Relaxed structures: P4/mmm TiAlN2(001) [rock salt (100)] on Fm-3m PbF2(111)

5 cells of TiAlN2(001) on 3 of PbF2(111), with [110] along [10-1]; the film is strained by +4.8% and +0.8% in the plane and −1.5% along its normal. The learned potential PET-MAD placed the film on the substrate, for up to three pairs of terminations. DFT then relaxed up to 6 Å on each side of the interface, with the rest of the substrate held and the rest of the film rigid, and the same atoms of each slab alone.

The strained slab of P4/mmm TiAlN2(001) [rock salt (100)] alone (15 Al, 30 N and 15 Ti atoms), relaxed in r2SCAN+rVV10:
60
Lattice="4.1675 0 0 -2.0838 10.8275 0 0 0 24" pbc="T T F"
N 2.092 4.74 6.79
N 0.007 7.646 6.79
N 2.091 0.78 6.93
N 0.008 2.753 6.902
Al 0.008 4.681 6.911
Al 2.092 7.705 6.912
N 2.091 9.634 6.902
Al 0.007 0.78 7.042
Al 2.091 2.776 7.017
Al 0.008 9.611 7.017
N 0.007 5.09 8.87
Ti 2.091 5.129 8.859
Ti 0.008 7.258 8.858
N 2.091 7.297 8.87
N 0.008 0.78 9.086
Ti 2.091 0.779 9.083
Ti 0.007 2.893 9.052
N 2.091 2.922 9.054
N 0.008 9.465 9.054
Ti 2.092 9.495 9.052
Al 0.008 5.143 11.019
N 2.091 5.138 11.005
N 0.008 7.249 11.005
Al 2.092 7.244 11.019
Al 0.008 0.779 11.1
N 2.091 0.78 11.095
N 0.008 2.976 11.077
Al 2.091 2.995 11.063
Al 0.008 9.391 11.063
N 2.091 9.411 11.077
N 0.008 0.78 13.115
Ti 2.092 0.78 13.115
Ti 0.008 2.945 13.115
N 2.092 2.945 13.115
N 0.008 5.111 13.115
Ti 2.092 5.111 13.115
Ti 0.008 7.276 13.115
N 2.092 7.276 13.115
N 0.008 9.442 13.115
Ti 2.092 9.442 13.115
Al 0.008 0.781 15.162
N 2.09 0.778 15.162
N 0.006 2.944 15.162
Al 2.092 2.947 15.162
Al 0.008 5.112 15.162
N 2.09 5.109 15.162
N 0.006 7.275 15.162
Al 2.092 7.278 15.162
Al 0.008 9.443 15.162
N 2.09 9.44 15.162
Ti 2.088 0.777 17.138
Ti 0.004 2.943 17.138
Ti 2.087 5.108 17.138
Ti 0.004 7.274 17.138
Ti 2.088 9.439 17.138
N 0.005 0.779 17.169
N 2.088 2.944 17.169
N 0.005 5.11 17.169
N 2.088 7.275 17.169
N 0.005 9.441 17.169

The interface (15 Al, 36 F, 30 N, 18 Pb and 15 Ti atoms), relaxed in r2SCAN+rVV10:
114
Lattice="4.1675 0 0 -2.0838 10.8275 0 0 0 44.8" pbc="T T F"
F -0.001 0.006 6.651
F 2.083 3.616 6.651
F -0.001 7.225 6.651
Pb 2.077 1.208 7.314
Pb -0.007 4.817 7.314
Pb 2.077 8.426 7.314
F -0.001 2.412 8.24
F 2.083 6.021 8.24
F -0.001 9.63 8.24
F 2.085 1.206 9.775
F 0.001 4.815 9.775
F 2.085 8.425 9.775
Pb -0.003 2.409 10.701
Pb 2.08 6.019 10.701
Pb -0.003 9.628 10.701
F 0 0 11.571
F 2.084 3.609 11.571
F 0 7.218 11.571
F 0 2.406 13.272
F 2.084 6.015 13.272
F 0 9.624 13.272
Pb 0 0 14.123
Pb 2.084 3.609 14.123
Pb 0 7.218 14.123
F 2.084 1.203 14.973
F 0 4.812 14.973
F 2.084 8.421 14.973
F 0 0 16.675
F 2.084 3.609 16.675
F 0 7.218 16.675
Pb 2.084 1.203 17.526
Pb 0 4.812 17.526
Pb 2.084 8.421 17.526
F 0 2.406 18.376
F 2.084 6.015 18.376
F 0 9.624 18.376
F 2.084 1.203 20.078
F 0 4.812 20.078
F 2.084 8.421 20.078
Pb 0.071 2.411 20.858
Pb -0.061 9.559 20.901
Pb 2.212 6.043 21.039
F 0.009 7.265 21.514
F 4.117 0.05 21.674
F 2.152 3.466 21.939
F -0.854 5.369 23.398
F 0.325 2.425 23.537
F -0.492 9.597 23.532
Pb 1.826 10.813 24.118
Pb 2.442 3.521 24.252
Pb 0.296 7.146 24.852
F 1.316 0.716 25.73
F 0.957 4.842 25.686
F 1.281 9.284 25.79
Ti 1.18 0.628 27.722
Ti 1.159 4.921 27.712
Ti -0.978 7.119 27.722
Ti 1.169 9.308 27.743
N 1.167 2.79 27.844
N -0.94 4.941 27.826
N 1.186 7.122 27.798
N 3.27 0.639 27.851
Ti 3.257 2.796 27.867
N -0.913 9.294 27.866
N 1.179 0.635 29.817
Al 3.263 0.592 29.821
Al 1.174 2.786 29.834
N 3.253 2.798 29.833
Al -0.916 4.997 29.808
N 1.165 4.965 29.804
N -0.887 7.111 29.814
Al 1.166 7.118 29.792
Al -0.907 9.276 29.817
N 1.176 9.284 29.821
Ti 1.178 0.62 31.869
N 3.262 0.626 31.882
N 1.175 2.793 31.886
Ti 3.259 2.796 31.867
N -0.911 4.959 31.88
Ti 1.174 4.963 31.867
Ti -0.907 7.112 31.874
N 1.179 7.123 31.88
N -0.906 9.283 31.88
Ti 1.177 9.293 31.876
N 1.176 0.626 33.932
Al 3.26 0.626 33.932
Al 1.176 2.791 33.932
N 3.26 2.791 33.932
Al -0.907 4.957 33.932
N 1.176 4.957 33.932
N -0.907 7.122 33.932
Al 1.176 7.122 33.932
Al -0.907 9.288 33.932
N 1.176 9.288 33.932
Ti 1.176 0.625 35.985
N 3.259 0.626 35.969
N 1.175 2.791 35.969
Ti 3.26 2.79 35.985
N -0.908 4.957 35.969
Ti 1.176 4.956 35.985
Ti -0.908 7.121 35.985
N 1.175 7.122 35.969
N -0.908 9.288 35.969
Ti 1.176 9.287 35.985
Al 3.262 0.628 38.009
Al 1.178 2.794 38.009
Al -0.906 4.959 38.009
Al 1.178 7.125 38.009
Al -0.906 9.29 38.009
N 1.172 0.625 38.096
N 3.255 2.791 38.096
N 1.172 4.956 38.096
N -0.912 7.122 38.096
N 1.172 9.287 38.096

The strained slab of P4/mmm TiAlN2(001) [rock salt (100)] alone (15 Al, 30 N and 15 Ti atoms), relaxed in r2SCAN+rVV10:
60
Lattice="4.1675 0 0 -2.0838 10.8275 0 0 0 24" pbc="T T F"
N 3.276 0.654 6.835
N 1.192 2.819 6.835
N -0.892 4.985 6.835
N 1.192 7.151 6.835
N -0.892 9.316 6.835
Ti 1.192 0.654 6.865
Ti 3.275 2.819 6.865
Ti 1.192 4.984 6.865
Ti -0.892 7.151 6.865
Ti 1.192 9.315 6.865
N 1.192 0.654 8.854
Al 3.276 0.653 8.866
Al 1.192 2.819 8.866
N 3.275 2.819 8.854
Al -0.891 4.985 8.866
N 1.192 4.985 8.854
N -0.892 7.151 8.854
Al 1.192 7.15 8.866
Al -0.891 9.316 8.866
N 1.192 9.316 8.854
Ti 1.192 0.654 10.916
N 3.276 0.654 10.913
N 1.192 2.82 10.913
Ti 3.276 2.819 10.916
N -0.892 4.985 10.913
Ti 1.192 4.985 10.916
Ti -0.891 7.15 10.916
N 1.192 7.151 10.913
N -0.892 9.316 10.913
Ti 1.192 9.316 10.916
N 1.193 0.654 12.971
Al 3.276 0.654 12.971
Al 1.192 2.82 12.971
N 3.276 2.82 12.971
Al -0.891 4.985 12.971
N 1.193 4.985 12.971
N -0.891 7.151 12.971
Al 1.192 7.151 12.971
Al -0.891 9.316 12.971
N 1.193 9.316 12.971
Ti 1.192 0.653 15.023
N 3.275 0.654 15.008
N 1.192 2.819 15.008
Ti 3.276 2.819 15.023
N -0.892 4.985 15.008
Ti 1.192 4.984 15.023
Ti -0.892 7.15 15.023
N 1.191 7.15 15.008
N -0.892 9.316 15.008
Ti 1.192 9.315 15.023
Al 3.278 0.657 17.047
Al 1.194 2.822 17.047
Al -0.89 4.988 17.047
Al 1.194 7.153 17.047
Al -0.89 9.319 17.047
N 1.188 0.653 17.135
N 3.272 2.819 17.135
N 1.188 4.984 17.135
N -0.896 7.15 17.135
N 1.188 9.315 17.135
